Relaxed structures from a DFT study of interstitial H near the interface of HfO2/SiO2 on Si(110)

They can include metastable forms and reference structures, such as a clean host or a free molecule. Learned potentials proposed many of the starting structures, and made any amorphous part.

A periodic cell (H5Hf34O130Si122, net moment 1 μB), relaxed in r2SCAN:
291
Lattice="10.8885 0 0 0 11.549 0 -0.6497 0.8591 35.8661" pbc="T T T"
Si 2.391 5.886 0.168
Si 6.695 8.002 0.25
Si 2.54 9.902 0.249
Si 6.746 3.997 0.339
Si 8.009 6.032 0.275
Si 1.179 7.946 0.329
Si 7.884 10.069 0.311
Si 1.21 0.256 0.546
Si 6.476 0.413 0.495
Si 8.085 2.082 0.5
Si 2.565 2.167 0.455
Si 1.091 3.975 0.524
Si 3.917 5.986 2.076
Si 5.295 7.932 2.176
Si 3.88 9.827 2.22
Si 9.316 9.877 2.247
Si 5.343 4.09 2.267
Si 9.329 6.004 2.267
Si 10.716 7.941 2.285
Si 5.174 0.232 2.385
Si 10.754 0.193 2.441
Si 9.422 2.12 2.401
Si 3.917 2.202 2.362
Si 10.683 4.077 2.435
Si 2.583 6.002 4.11
Si 6.633 0.203 4.231
Si 7.98 2.135 4.25
Si 6.654 4.087 4.221
Si 8.002 6.012 4.205
Si 1.183 7.909 4.21
Si 6.611 7.909 4.152
Si 2.562 9.812 4.195
Si 7.988 9.825 4.197
Si 1.238 0.202 4.296
Si 2.537 2.173 4.261
Si 1.199 4.103 4.296
Si 5.278 0.208 6.145
Si 5.283 4.072 6.134
Si 3.91 5.988 6.09
Si 9.357 5.996 6.137
Si 5.278 7.9 6.091
Si 3.932 9.822 6.123
Si 9.355 9.82 6.136
Si 10.72 0.202 6.156
Si 3.931 2.145 6.152
Si 9.365 2.138 6.171
Si 10.721 4.076 6.215
Si 10.738 7.903 6.152
Si 1.226 0.195 8.027
Si 7.991 5.985 8.045
Si 6.612 7.891 8.022
Si 6.632 0.207 8.068
Si 2.576 2.132 8.075
Si 8.002 2.133 8.101
Si 1.211 4.051 8.137
Si 6.638 4.054 8.063
Si 2.581 5.965 8.068
Si 1.228 7.905 8.065
Si 2.586 9.824 8.066
Si 7.976 9.811 8.061
Si 9.417 5.988 9.913
Si 5.255 7.878 9.947
Si 10.698 11.725 9.868
Si 3.898 2.133 10.027
Si 9.406 2.12 10.012
Si 5.317 4.021 10.015
Si 3.923 5.925 10.034
Si -0.137 7.912 9.974
Si 3.92 9.821 10.029
Si 9.352 9.812 9.978
Si 5.277 11.75 9.991
Si -0.155 4.066 10.072
Si 1.133 11.721 11.746
Si 6.857 4.007 11.829
Si 8.099 5.978 11.813
Si 6.713 7.858 11.772
Si 2.378 2.158 11.859
Si 1.253 7.853 11.876
Si 8.035 9.81 11.946
Si 6.675 11.762 11.877
Si 8.124 2.047 11.988
Si 2.556 5.927 11.993
Si 2.527 9.831 11.963
Si 1.038 4.059 12.132
Si 5.153 0.419 13.633
Si 3.831 2.324 13.621
Si 5.373 4.078 13.559
Si 5.388 7.981 13.664
Si 4.105 9.898 13.734
Si -0.103 11.681 13.703
Si 4.07 5.986 13.819
Si 9.296 5.975 13.822
Si -0.061 7.76 13.786
Si 9.506 9.663 13.838
Si 9.261 1.873 14.11
Si 10.47 3.973 14.173
O 1.268 11.801 14.669
H 5.854 0.664 14.896
H 8.306 6.199 14.912
O 6.382 8.312 14.927
O 3.274 2.767 15.145
O 5.621 3.934 15.23
O 0.847 7.781 15.19
O 3.5 5.461 15.31
O 8.787 9.292 15.284
O 8.275 1.427 15.378
O 3.859 9.647 15.355
O 0.297 4.202 15.672
Si 4.092 4.014 15.879
Si 7.3 9.18 15.925
O 6.878 10.74 16.11
Si 1.283 11.497 16.247
O 0.444 10.123 16.414
Si 7.664 0.534 16.613
Si 0.931 8.586 16.582
Si 3.465 9.854 16.886
O 2.732 11.303 16.926
O 0.558 1.136 17.002
Si -0.073 4.463 17.217
O 2.432 8.63 17.19
O 7.207 8.403 17.321
O 9.458 5.344 17.37
O 6.593 1.388 17.493
O 4.027 3.896 17.466
O 8.849 11.597 17.611
O -0.037 7.974 17.693
O 1.122 5.206 18.024
O 10.462 3.13 18.056
O 4.561 9.846 18.075
Si 0.516 1.883 18.411
O 7.089 5.813 18.628
Si 8.678 5.694 18.722
O 1.97 2.263 19.039
Si 6.54 1.738 19.086
O 9.01 7.269 19.179
Hf 6.871 7.862 19.156
Si 10.508 7.944 19.253
O 7.361 3.085 19.367
Hf 3.725 3.587 19.401
Hf 9.16 11.08 19.475
O -0.072 0.951 19.634
Si 1.312 5.494 19.632
O 4.774 7.805 19.615
Si 4.231 9.383 19.617
O 5.03 1.978 19.672
O 7.761 9.548 19.811
O 7.294 0.527 19.915
O 2.89 5.526 19.905
O 0.626 6.932 20.002
O 10.413 9.385 19.988
O 9.026 4.929 20.108
O 2.732 9.704 20.078
O 0.622 4.325 20.51
O 5.067 4.725 20.497
Hf 7.021 4.463 20.739
O 5.241 9.998 20.712
O 6.72 6.656 21
Hf 1.659 1.422 21.076
O 3.055 2.876 21.204
Hf 4.471 6.558 21.365
Hf 6.93 10.673 21.528
O 9.051 11.236 21.523
O 3.195 11.925 21.724
Hf 10.128 4.632 21.933
O 3.09 7.916 22.008
O 0.728 11.153 22.003
O 6.388 3.006 22.09
O 9.569 7.371 22.082
Hf 2.487 9.942 22.086
Hf 4.581 2.006 22.227
Hf 9.993 9.381 22.229
O 8.096 4.954 22.556
O 7.817 9.136 22.559
O 5.796 11.894 22.581
O 9.482 2.812 22.654
O 3.394 5.568 22.812
Hf 7.744 7.069 22.776
O 1.052 2.102 22.857
O 0.947 8.739 22.939
O 0.532 5.516 23.042
O 5.611 7.355 23.08
Hf 10.178 0.826 23.229
Hf 1.799 6.96 23.46
Hf 7.623 2.855 23.713
O 3.775 9.978 23.73
O 3.675 3.008 23.835
O 8.286 0.945 23.949
O 9.781 10.443 23.904
O 5.966 4.706 24.454
Hf 4.889 11.663 24.491
Hf 4.001 4.88 24.568
Hf 4.931 8.492 24.554
O 6.31 10.078 24.617
O 6.035 1.861 24.736
O 8.355 6.706 24.745
Hf 1.881 2.347 24.762
O 3.343 7.111 24.881
O 0.156 1.15 25.042
O 3.063 0.791 25.271
O 2.049 4.349 25.343
O 0.675 6.87 25.396
Hf 8.242 10.593 25.39
O 7.961 3.492 25.627
Hf 7.166 5.422 25.955
O 5.894 7.085 25.992
Hf 9.765 7.374 26.118
O 9.641 9.251 26.052
O 8.807 12.09 26.531
O 4.493 9.219 26.562
O 5.197 11.809 26.612
Hf 6.458 2.314 26.677
O 3.896 5.441 26.736
Hf 1.723 5.739 26.827
O 1.557 2.101 26.912
O 4.37 2.581 27.093
O 7.326 9.919 27.114
Hf -0.167 12.124 27.064
O 8.548 6.173 27.342
Hf 3.207 0.815 27.379
O 6.227 4.243 27.37
Hf 4.46 7.371 27.39
O 1.709 10.87 27.378
O 0.129 4.718 27.588
O 2.456 7.591 27.651
Hf 5.652 10.241 27.884
O -0.141 7.449 28.006
Hf 1.105 9.087 28.266
Hf 4.343 4.085 28.357
O 6.705 1.669 28.516
O -0.448 1.81 28.527
O -0.516 10.497 28.49
O 2.46 4.651 28.557
Hf 1.013 3.108 28.709
H 6.266 5.683 28.878
O 5.234 8.48 28.946
Hf 9.75 5.764 28.984
O 5.333 5.968 28.997
O 4.246 11.458 29.018
O 2.678 1.951 29.235
O 8.133 4.806 29.748
O 8.072 11.433 29.673
Si 9.499 10.716 29.846
Si 7.266 1.25 29.96
O 0.12 4.418 30.123
O 1.719 9.037 30.081
O 4.706 3.334 30.294
O 9.115 9.26 30.337
Hf 4.098 1.173 30.579
O 8.246 2.349 30.598
O 9.688 6.835 30.66
Hf 5.325 7.341 30.698
O 6.014 0.95 30.935
O -0.442 11.507 30.889
Si 8.093 3.887 31.078
O 7.166 7.641 31.127
Si 8.749 7.996 31.238
O 3.96 8.509 31.435
Si 2.352 8.568 31.51
O 0.376 2.387 31.598
O 4.696 5.666 31.612
Si -0.005 3.97 31.693
Si 5.127 4.126 31.689
O 6.725 4.065 31.916
O 1.782 7.102 31.892
Si -0.231 0.961 32.121
O 9.336 4.181 32.104
O 3.274 11.81 32.108
O 1.068 4.717 32.64
O 1.91 9.583 32.674
O 4.37 3.185 32.793
O 8.987 8.434 32.774
O 9.261 1.171 32.903
Si 2.256 11.093 33.143
O 0.864 11.904 33.126
Si 1.269 6.251 33.161
O -0.196 6.693 33.646
Si 9.57 7.744 34.093
Si 4.328 3.114 34.427
O 2.261 6.451 34.449
Si 8.935 1.192 34.481
O 2.747 10.989 34.695
O 8.117 2.535 34.894
O 2.786 3.112 34.909
O 5.095 4.462 34.931
O 8.409 6.931 34.869
H 5.14 8.819 34.926
O 8.149 11.366 34.86
O 5.018 1.743 34.968
O 10.246 8.887 35.016
O -0.544 1.284 35.226
H -0.503 4.665 35.248

A periodic cell (H5Hf34O130Si122, charge -1), relaxed in r2SCAN:
291
Lattice="10.8885 0 0 0 11.549 0 -0.6497 0.8591 35.8661" pbc="T T T"
Si 2.385 5.83 0.148
Si 8.017 5.971 0.25
Si 2.522 9.833 0.233
Si 6.756 3.933 0.344
Si 1.152 7.883 0.293
Si 6.708 7.949 0.255
Si 7.903 10.006 0.364
Si 6.498 0.346 0.549
Si 8.098 2.024 0.532
Si 2.588 2.111 0.464
Si 1.101 3.913 0.524
Si 1.231 0.205 0.562
Si 3.913 5.945 2.07
Si 5.299 7.886 2.177
Si 3.875 9.777 2.211
Si 5.351 4.056 2.272
Si 9.326 5.955 2.26
Si 10.716 7.888 2.274
Si 9.325 9.826 2.287
Si 5.17 0.183 2.415
Si 9.434 2.08 2.427
Si 3.931 2.165 2.375
Si 10.694 4.036 2.438
Si 10.759 0.148 2.45
Si 2.588 5.972 4.111
Si 6.653 4.059 4.228
Si 8.005 5.98 4.204
Si 1.182 7.874 4.203
Si 6.609 7.875 4.16
Si 2.563 9.776 4.193
Si 7.987 9.79 4.223
Si 1.244 0.17 4.302
Si 6.632 0.168 4.253
Si 2.54 2.144 4.265
Si 7.978 2.104 4.263
Si 1.202 4.075 4.303
Si 5.281 4.054 6.138
Si 3.908 5.969 6.095
Si 9.354 5.979 6.138
Si 5.276 7.88 6.098
Si 3.928 9.802 6.128
Si 5.274 0.189 6.159
Si 10.719 0.183 6.161
Si 3.928 2.127 6.158
Si 9.362 2.12 6.182
Si 10.719 4.059 6.219
Si 10.738 7.884 6.15
Si 9.355 9.8 6.153
Si 7.986 5.981 8.047
Si 6.605 7.886 8.033
Si 1.222 11.738 8.034
Si 6.627 0.2 8.079
Si 2.571 2.127 8.079
Si 7.997 2.127 8.111
Si 1.205 4.046 8.143
Si 6.633 4.048 8.067
Si 2.576 5.96 8.072
Si 1.224 7.899 8.067
Si 2.582 9.818 8.072
Si 7.972 9.805 8.074
Si 9.409 5.998 9.914
Si 10.693 11.73 9.874
Si 3.89 2.14 10.032
Si 9.4 2.125 10.021
Si 5.309 4.03 10.015
Si 3.914 5.933 10.039
Si -0.142 7.92 9.977
Si 5.245 7.888 9.958
Si 3.907 9.829 10.042
Si 9.345 9.818 9.988
Si 5.268 11.755 9.999
Si -0.164 4.075 10.076
Si 6.853 4.027 11.82
Si 8.09 6.003 11.813
Si 6.702 7.882 11.785
Si 1.116 11.739 11.759
Si 2.361 2.176 11.857
Si 1.24 7.874 11.886
Si 6.667 11.776 11.881
Si 8.111 2.064 11.993
Si 2.545 5.949 11.998
Si 8.033 9.829 11.959
Si 2.517 9.851 11.983
Si 1.024 4.08 12.136
Si 5.366 4.105 13.54
Si 5.142 0.449 13.629
Si 3.82 2.352 13.608
Si 5.386 8.018 13.686
Si -0.128 11.73 13.716
Si 4.069 6.017 13.814
Si 9.283 6.014 13.821
Si -0.067 7.799 13.803
Si 4.096 9.93 13.762
Si 9.498 9.704 13.86
Si 9.224 1.915 14.129
Si 10.444 4.008 14.167
O 1.247 11.882 14.672
H 5.839 0.721 14.888
H 8.284 6.231 14.906
O 6.378 8.356 14.948
O 3.272 2.795 15.133
O 5.623 3.956 15.208
O 0.859 7.826 15.196
O 3.502 5.486 15.301
O 8.769 9.35 15.303
O 8.232 1.501 15.403
O 3.867 9.703 15.388
O 0.264 4.251 15.662
Si 4.098 4.039 15.862
Si 7.282 9.247 15.947
O 6.853 10.81 16.105
Si 1.266 11.564 16.249
O 0.442 10.177 16.386
Si 7.617 0.604 16.64
Si 0.931 8.646 16.584
Si 3.457 9.932 16.917
O 2.716 11.377 16.923
O 0.521 1.183 17.012
Si -0.122 4.529 17.203
O 2.422 8.706 17.214
O 9.409 5.412 17.346
O 4.045 3.929 17.445
O 7.186 8.506 17.355
O 6.532 1.434 17.534
O 8.803 11.676 17.634
O -0.055 8.044 17.679
O 10.425 3.191 18.036
O 1.071 5.289 17.99
O 4.547 9.956 18.108
Si 0.492 1.957 18.411
O 7.055 5.92 18.621
Si 8.642 5.784 18.703
O 1.95 2.344 19.013
Si 6.518 1.834 19.12
O 8.991 7.357 19.164
Hf 6.861 7.966 19.203
Si 10.487 8.029 19.241
O 7.31 3.203 19.334
Hf 3.669 3.741 19.378
Hf 9.129 11.163 19.503
O -0.097 1.039 19.641
Si 1.263 5.57 19.602
O 4.786 7.947 19.674
Si 4.247 9.526 19.672
O 5.013 2.083 19.761
O 2.847 5.605 19.836
O 7.732 9.659 19.869
O 7.275 0.648 19.977
O 0.602 7.013 19.985
O 10.398 9.477 19.959
O 9.004 5.012 20.08
O 2.754 9.857 20.131
O 0.585 4.386 20.46
O 5.036 4.82 20.507
Hf 7.009 4.579 20.738
O 5.26 10.169 20.751
O 6.729 6.747 21
Hf 1.625 1.496 21.091
O 3.013 2.993 21.155
Hf 4.499 6.68 21.438
O 9.054 11.335 21.532
Hf 6.932 10.814 21.632
O 3.196 12.069 21.794
Hf 10.114 4.693 21.921
Hf 4.6 2.142 22.03
O 3.097 8.008 22.007
O 0.741 11.23 21.99
O 6.405 3.095 22.064
O 9.577 7.479 22.077
Hf 10.024 9.47 22.227
Hf 2.516 10.036 22.158
O 8.097 5.067 22.532
O 7.823 9.24 22.567
O 9.469 2.918 22.691
O 5.679 12.048 22.651
O 1.036 2.189 22.842
O 3.408 5.619 22.804
Hf 7.763 7.167 22.804
O 0.554 5.577 22.96
O 0.966 8.822 22.961
O 5.629 7.463 23.07
Hf 10.147 0.922 23.247
Hf 1.788 7.018 23.474
O 3.762 2.928 23.743
Hf 7.589 2.963 23.775
O 3.823 10.08 23.75
O 8.243 1.032 23.89
O 9.8 10.519 23.881
O 5.981 4.751 24.41
Hf 4.02 4.882 24.553
Hf 4.923 8.544 24.609
O 6.348 10.154 24.606
Hf 5.042 11.714 24.634
O 8.342 6.824 24.747
O 6.041 1.955 24.801
Hf 1.933 2.301 24.781
O 3.361 7.202 24.807
O 0.21 1.157 25.014
O 3.2 0.799 25.299
O 2.077 4.285 25.274
O 0.674 6.764 25.342
Hf 8.335 10.518 25.431
O 7.943 3.596 25.653
Hf 7.143 5.532 25.994
O 5.845 7.151 25.972
O 9.845 9.25 26.012
Hf 9.832 7.359 26.136
O 8.904 12.011 26.483
O 3.885 5.477 26.62
O 4.517 9.357 26.585
O 5.408 11.874 26.677
Hf 6.387 2.419 26.782
Hf 1.743 5.633 26.84
O 1.617 2.032 26.896
O 7.423 9.738 27.035
Hf -0.073 12.06 27.061
O 8.583 6.149 27.32
O 4.412 2.601 27.364
O 6.186 4.408 27.369
Hf 4.343 7.434 27.39
O 2.338 7.656 27.415
O 1.734 10.854 27.402
Hf 3.302 0.807 27.451
O 0.131 4.642 27.591
O -0.138 7.394 28.001
Hf 5.817 10.161 27.952
Hf 1.086 9.055 28.25
O 2.475 4.418 28.39
O -0.432 1.738 28.486
O 10.337 10.43 28.47
O 6.899 1.855 28.56
Hf 4.505 4.375 28.555
Hf 1.064 3.001 28.743
O 5.5 8.389 28.833
Hf 9.772 5.64 28.967
O 4.358 11.407 29.01
O 4.088 6.315 29.054
O 2.551 1.672 29.306
O 7.935 11.291 29.523
O 8.338 4.508 29.708
H 5.915 5.167 29.746
Si 9.389 10.596 29.777
Si 7.302 1.186 29.955
O 1.747 8.922 30.05
O 0.236 4.315 30.166
O 9.01 9.142 30.273
O 4.529 3.227 30.359
Hf 4.082 1.108 30.596
O 9.733 6.735 30.626
Hf 5.308 6.978 30.556
O 8.373 2.116 30.707
O 6.024 0.92 30.894
O 10.263 11.424 30.854
O 7.172 7.389 31.049
Si 8.175 3.688 31.077
Si 8.703 7.841 31.167
O 4.024 8.292 31.302
Si 2.44 8.402 31.44
O 0.39 2.246 31.65
Si 0.045 3.844 31.717
Si 5.153 4.006 31.701
O 6.762 3.856 31.838
O 4.702 5.526 31.856
O 1.8 6.967 31.865
Si -0.285 0.825 32.095
O 9.382 4.051 32.13
O 3.271 11.733 32.131
O 2.051 9.412 32.645
O 1.089 4.594 32.705
O 8.97 8.309 32.709
O 4.461 3.008 32.831
O 9.251 1.06 32.949
O 0.797 11.648 33.041
Si 1.292 6.152 33.146
Si 2.25 10.946 33.097
O -0.171 6.612 33.644
Si 9.572 7.66 34.033
Si 4.358 3.003 34.441
Si 8.968 1.127 34.518
O 2.269 6.381 34.453
O 2.7 10.904 34.676
O 8.14 2.463 34.942
O 2.81 3.022 34.926
O 8.424 6.862 34.86
H 5.149 8.801 34.936
O 5.027 1.64 35.036
O 5.103 4.358 34.967
O 10.235 8.814 34.971
O 8.206 11.305 34.95
O -0.486 1.262 35.217
H -0.507 4.592 35.264

A periodic cell (H5Hf34O130Si122, charge +1), relaxed in r2SCAN:
291
Lattice="10.8885 0 0 0 11.549 0 -0.6497 0.8591 35.8661" pbc="T T T"
Si 2.393 5.85 0.171
Si 6.708 7.949 0.248
Si 6.745 3.934 0.337
Si 8.008 5.967 0.297
Si 1.163 7.9 0.324
Si 2.537 9.848 0.266
Si 7.9 10.014 0.307
Si 1.218 0.213 0.548
Si 6.491 0.352 0.5
Si 8.095 2.025 0.488
Si 2.57 2.123 0.459
Si 1.099 3.935 0.522
Si 3.922 5.949 2.077
Si 5.304 7.891 2.178
Si 3.885 9.784 2.23
Si 5.343 4.048 2.264
Si 9.325 5.961 2.286
Si 10.709 7.9 2.286
Si 9.318 9.838 2.251
Si 5.18 0.191 2.387
Si 10.756 0.154 2.441
Si 9.426 2.082 2.397
Si 3.921 2.16 2.364
Si 10.687 4.039 2.434
Si 2.585 5.971 4.11
Si 6.635 0.172 4.236
Si 7.982 2.104 4.248
Si 6.653 4.055 4.221
Si 8 5.979 4.221
Si 1.183 7.877 4.208
Si 6.613 7.879 4.161
Si 2.563 9.78 4.202
Si 7.989 9.794 4.201
Si 1.24 0.17 4.298
Si 2.538 2.141 4.262
Si 1.201 4.072 4.296
Si 5.277 0.186 6.147
Si 5.282 4.048 6.133
Si 3.911 5.966 6.093
Si 9.357 5.974 6.147
Si 5.277 7.879 6.1
Si 3.932 9.801 6.131
Si 9.356 9.797 6.139
Si 10.719 0.179 6.159
Si 3.93 2.122 6.155
Si 9.365 2.117 6.173
Si 10.722 4.054 6.216
Si 10.738 7.881 6.153
Si 6.609 7.878 8.036
Si 1.225 11.731 8.032
Si 6.632 0.193 8.068
Si 2.573 2.119 8.077
Si 8.001 2.119 8.105
Si 1.21 4.039 8.14
Si 6.637 4.041 8.063
Si 2.58 5.953 8.07
Si 7.989 5.973 8.054
Si 1.229 7.892 8.068
Si 2.585 9.811 8.073
Si 7.975 9.797 8.065
Si 9.414 5.989 9.921
Si 10.698 11.718 9.875
Si 3.896 2.127 10.028
Si 9.407 2.115 10.017
Si 5.312 4.018 10.012
Si 3.919 5.922 10.037
Si -0.136 7.91 9.979
Si 5.251 7.875 9.966
Si 3.916 9.818 10.04
Si 9.351 9.806 9.98
Si 5.274 11.744 9.989
Si -0.161 4.064 10.074
Si 6.859 4.012 11.819
Si 8.094 5.988 11.82
Si 6.703 7.867 11.803
Si 1.126 11.723 11.759
Si 2.369 2.161 11.858
Si 1.248 7.864 11.89
Si 6.679 11.764 11.867
Si 8.121 2.05 11.993
Si 2.547 5.934 11.995
Si 2.53 9.838 11.983
Si 8.036 9.812 11.95
Si 1.032 4.063 12.133
Si 5.373 4.09 13.54
Si 5.164 0.438 13.62
Si 3.83 2.333 13.609
Si 5.383 7.995 13.705
Si -0.12 11.693 13.714
Si 4.066 5.998 13.812
Si 9.291 5.988 13.826
Si -0.063 7.775 13.804
Si 4.109 9.924 13.76
Si 9.493 9.675 13.851
Si 9.243 1.887 14.126
Si 10.459 3.985 14.165
O 1.25 11.811 14.691
H 5.873 0.723 14.872
H 8.302 6.206 14.921
O 6.345 8.303 15.01
O 3.283 2.766 15.147
O 5.633 3.943 15.216
O 0.854 7.8 15.211
O 3.499 5.466 15.308
O 8.754 9.329 15.301
O 8.263 1.463 15.424
O 3.859 9.733 15.394
O 0.28 4.226 15.676
Si 4.104 4.022 15.845
Si 7.275 9.221 15.948
O 6.834 10.778 16.124
Si 1.248 11.517 16.265
O 0.423 10.136 16.45
Si 7.615 0.569 16.627
Si 0.943 8.608 16.596
Si 3.453 9.92 16.919
O 0.483 1.145 17.007
O 2.684 11.351 16.983
Si -0.107 4.501 17.206
O 2.44 8.676 17.22
O 4.054 3.918 17.445
O 9.429 5.393 17.37
O 7.213 8.514 17.395
O 6.545 1.407 17.543
O -0.013 7.981 17.717
O 8.775 11.612 17.66
O 1.085 5.237 18.033
O 10.421 3.173 18.056
O 4.55 9.936 18.12
Si 0.472 1.922 18.395
Si 8.666 5.75 18.724
O 7.071 5.869 18.679
O 1.939 2.297 19.007
Si 6.528 1.788 19.121
O 8.997 7.324 19.189
Hf 6.872 7.927 19.201
Hf 3.658 3.712 19.342
Si 10.503 7.987 19.263
O 7.332 3.143 19.38
Hf 9.139 11.115 19.501
O -0.112 1.007 19.644
Si 1.262 5.532 19.637
O 4.784 7.903 19.675
Si 4.245 9.484 19.663
O 5.016 2.048 19.762
O 2.852 5.583 19.879
O 7.268 0.592 19.992
O 0.585 6.961 20.046
O 10.405 9.435 19.988
O 7.742 9.583 19.99
O 9.021 4.973 20.106
O 2.743 9.793 20.128
O 0.604 4.337 20.506
O 5.031 4.766 20.506
Hf 7.008 4.55 20.736
O 5.239 10.116 20.775
Hf 1.625 1.468 21.044
O 6.693 6.719 21.047
O 3.004 2.955 21.141
Hf 4.474 6.623 21.396
O 9.06 11.285 21.549
Hf 6.924 10.772 21.629
O 3.18 12.026 21.789
Hf 10.095 4.605 21.927
Hf 4.594 2.091 21.964
O 3.087 7.956 22.031
O 0.737 11.219 21.984
O 6.388 3.052 22.086
O 9.485 7.502 22.086
Hf 2.482 9.992 22.124
Hf 9.997 9.441 22.239
O 8.082 5.027 22.524
O 9.401 2.847 22.721
O 5.64 11.991 22.655
O 0.992 2.194 22.789
O 3.385 5.566 22.798
Hf 7.718 7.111 22.845
O 7.813 9.304 22.809
O 0.938 8.775 22.93
O 0.467 5.572 22.991
O 5.599 7.406 23.124
Hf 10.158 0.891 23.181
Hf 1.766 6.972 23.449
O 3.755 2.866 23.731
O 8.194 0.882 23.823
Hf 7.547 2.862 23.778
O 3.752 10.008 23.765
O 9.913 10.533 23.925
O 5.962 4.636 24.464
Hf 3.998 4.811 24.521
Hf 4.838 8.47 24.626
Hf 4.869 11.673 24.574
Hf 1.861 2.319 24.718
O 8.314 6.566 24.746
O 6.202 10.13 24.747
O 6.05 1.81 24.843
O 3.307 7.106 24.853
O 0.123 1.235 24.995
Hf 8.231 10.57 25.143
O 3.037 0.775 25.247
O 2.057 4.29 25.239
O 0.673 6.82 25.36
O 7.922 3.464 25.679
O 9.371 9.071 25.855
Hf 7.102 5.4 26.044
O 5.851 7.089 26.019
Hf 9.742 7.248 26.102
O 8.846 11.927 26.398
O 3.89 5.391 26.648
O 4.432 9.226 26.62
O 5.109 11.779 26.636
Hf 6.407 2.296 26.778
Hf 1.734 5.664 26.784
O 1.553 2.088 26.877
Hf -0.171 12.092 27.011
O 4.374 2.547 27.229
O 7.353 9.943 27.204
O 8.523 6.115 27.349
Hf 3.154 0.821 27.413
O 1.652 10.848 27.361
O 6.227 4.212 27.466
Hf 4.418 7.323 27.464
O 0.106 4.72 27.56
O 2.395 7.52 27.616
H 8.175 9.97 27.708
O -0.227 7.488 27.982
Hf 5.529 10.253 27.959
Hf 1.084 9.032 28.274
O -0.511 1.791 28.429
Hf 4.367 4.183 28.438
O 10.288 10.444 28.434
O 6.795 1.377 28.465
O 2.422 4.54 28.461
Hf 0.981 3.055 28.709
O 5.273 8.526 28.939
Hf 9.726 5.69 29.005
O 4.888 6.067 29.03
O 4.183 11.409 29.035
O 2.564 1.832 29.276
O 8.216 4.626 29.737
O 8.075 11.219 29.811
Si 9.581 10.646 29.899
Si 7.286 1.077 29.973
O 0.154 4.359 30.124
O 1.742 8.985 30.063
O 4.665 3.293 30.313
O 9.413 9.17 30.44
Hf 4.052 1.161 30.62
O 8.28 2.182 30.567
Hf 5.353 7.231 30.643
O 9.707 6.719 30.687
O -0.349 11.537 30.825
O 5.976 0.869 30.887
O 7.228 7.654 30.918
Si 8.142 3.718 31.067
Si 8.789 7.918 31.234
O 3.988 8.41 31.378
Si 2.39 8.494 31.489
O 0.452 2.336 31.618
Si 0.038 3.91 31.703
Si 5.178 4.037 31.724
O 4.853 5.595 31.706
O 6.77 3.861 31.895
O 1.797 7.038 31.872
Si -0.181 0.918 32.129
O 9.368 4.042 32.1
O 3.29 11.764 32.137
O 1.093 4.674 32.647
O 1.968 9.513 32.656
O 4.387 3.08 32.793
O 8.881 8.297 32.798
O 9.296 1.099 32.889
O 0.879 11.808 33.131
Si 1.281 6.215 33.16
Si 2.28 11.014 33.163
O -0.194 6.65 33.612
Si 9.556 7.665 34.106
Si 4.333 3.037 34.436
O 2.264 6.428 34.447
Si 8.955 1.136 34.473
O 2.758 10.911 34.712
O 8.13 2.477 34.879
O 2.789 3.05 34.905
O 5.104 4.389 34.919
O 8.448 6.827 34.924
H 5.15 8.768 34.926
O 8.17 11.313 34.855
O 5.019 1.667 34.975
O 10.242 8.832 34.992
O -0.52 1.242 35.209
H -0.49 4.624 35.242
